Relaxed point defects in MnSiAs2O6 (P21/c)

Each is one defect in a periodic cell, named by the atoms that it adds and removes. Nearby atoms may have rearranged, and its site needn't be the most stable one. Unless it was free, the lattice is the bulk crystal's, which may come from another functional.

One O vacancy (As32Mn16O95Si16), relaxed in r2SCAN+U:
159
Lattice="0 10.4255 0 -9.5318 -15.6382 0.2674 -0.974 0 25.2009" pbc="T T T"
O -1.846 -0.374 1.484
O -1.843 4.843 1.496
O -6.611 -5.583 1.619
O -4.246 -4.424 1.595
As -2.542 -3.905 1.555
O -6.615 -0.373 1.635
O -4.251 0.781 1.604
As -2.547 1.301 1.56
As -7.307 -9.119 1.692
O -9.014 -4.426 1.737
As -7.311 -3.908 1.701
O -9.013 -9.633 1.751
As -0.194 4.45 2.076
As -0.195 9.653 2.056
As -4.958 -5.982 2.186
As -4.964 -0.77 2.206
O -2.264 1.592 3.296
O -2.262 6.828 3.289
O -7.01 -8.803 3.422
O -7.03 -3.624 3.44
O -0.4 -0.317 3.751
O -0.409 4.916 3.77
O -5.155 -5.524 3.881
O -5.168 -0.301 3.9
Si -1.413 0.788 4.443
Si -1.428 6.027 4.449
Si -6.18 -9.61 4.581
Si -6.169 -4.427 4.581
O -0.532 1.84 5.292
O -0.555 7.072 5.315
O -5.295 -3.373 5.437
O -2.37 -0.064 5.427
O -5.3 1.854 5.447
O -2.39 5.166 5.42
O -7.151 -10.466 5.548
O -7.118 -5.285 5.569
Mn -1.412 3.495 6.136
Mn -1.423 -1.718 6.212
Mn -6.182 -1.715 6.271
Mn -6.159 -6.937 6.352
Mn -3.812 0.887 6.55
Mn -3.82 -4.329 6.568
Mn -8.595 -9.531 6.676
Mn -8.573 -4.326 6.664
O -2.871 -2.663 7.33
O -2.827 2.544 7.285
O -7.625 -7.881 7.444
O -7.634 -2.646 7.399
O -4.709 -0.758 7.395
O -9.48 -11.184 7.535
O -9.445 -5.96 7.547
O -4.662 -5.981 7.452
Si -3.856 -1.803 8.28
Si -3.77 3.388 8.29
Si -8.566 -12.2 8.392
Si -8.578 -7.009 8.415
O -4.892 -2.903 8.947
O -4.785 2.271 8.966
O -9.613 -8.093 9.107
O -9.49 -13.287 9.224
O -3.043 -0.996 9.45
O -2.913 4.171 9.443
O -7.703 -11.355 9.508
O -7.714 -6.215 9.558
As -5.091 -3.433 10.623
As -4.998 1.794 10.657
As -9.834 -8.565 10.798
As -9.458 -13.545 10.982
O -1.052 8.608 11.129
O -3.461 -3 11.226
As -2.76 -1.318 11.179
O -0.959 3.496 11.244
As -2.691 3.895 11.194
As -7.572 -11.722 11.255
O -5.742 -7.087 11.25
As -7.428 -6.52 11.292
O -5.901 -1.974 11.291
O -3.358 2.206 11.25
O -8.192 -8.158 11.389
O -2.365 -2.245 14.098
O -2.364 2.987 14.124
O -7.115 -7.447 14.227
As -3.06 -3.922 14.168
O -4.766 -3.407 14.225
O -7.127 -2.236 14.235
As -3.044 1.301 14.171
O -4.752 1.808 14.221
O -9.522 -13.789 14.33
As -7.819 -9.122 14.291
O -9.524 -8.603 14.339
As -7.827 -3.904 14.323
As -0.716 3.394 14.687
As -0.714 8.584 14.665
As -5.464 -7.058 14.801
As -5.47 -1.843 14.799
O -2.758 0.992 15.906
O -2.766 6.203 15.902
O -7.534 -9.423 16.028
O -7.551 -4.207 16.05
O -0.895 2.9 16.374
O -0.913 8.121 16.36
O -5.677 -7.51 16.498
O -5.687 -2.294 16.497
Si -1.918 1.798 17.059
Si -1.924 7.013 17.051
Si -6.692 -8.621 17.181
Si -6.692 -3.401 17.195
O -1.044 0.754 17.923
O -1.045 5.967 17.911
O -5.812 -4.453 18.044
O -2.884 -2.556 18.029
O -5.814 0.758 18.042
O -2.881 2.66 18.03
O -7.651 -7.765 18.161
O -7.649 -2.549 18.177
Mn -1.921 -0.894 18.784
Mn -1.918 4.322 18.784
Mn -6.684 -6.104 18.91
Mn -6.684 -0.883 18.921
Mn -4.327 1.717 19.15
Mn -4.326 -3.496 19.157
Mn -9.092 -8.709 19.286
Mn -9.092 -3.496 19.3
O -3.364 0.055 19.904
O -3.362 5.266 19.905
O -8.13 -10.368 20.043
O -5.199 -7.063 20.022
O -8.125 -5.163 20.038
O -5.199 -1.85 20.025
O -9.966 -12.273 20.163
O -9.966 -7.065 20.158
Si -4.322 -0.801 20.884
Si -4.322 4.409 20.883
Si -9.089 -11.225 21.021
Si -9.087 -6.018 21.016
O -5.337 -4.908 21.569
O -5.338 0.305 21.57
O -10.103 -10.117 21.708
O -10.101 -4.906 21.698
O -3.477 -1.603 22.035
O -3.479 3.605 22.035
O -8.244 -12.029 22.172
O -8.246 -6.82 22.17
As -5.541 -4.444 23.264
As -5.542 0.77 23.265
As -10.306 -14.866 23.393
As -10.308 -9.657 23.403
O -1.487 -0.782 23.721
O -1.489 4.425 23.725
O -3.891 -4.841 23.835
As -3.191 -1.301 23.77
O -3.891 0.375 23.835
As -3.194 3.908 23.77
As -7.96 -6.513 23.905
O -6.255 -5.998 23.857
As -7.958 -1.304 23.907
O -6.254 -0.785 23.86
O -8.658 -10.053 23.975
O -8.655 -4.835 23.965
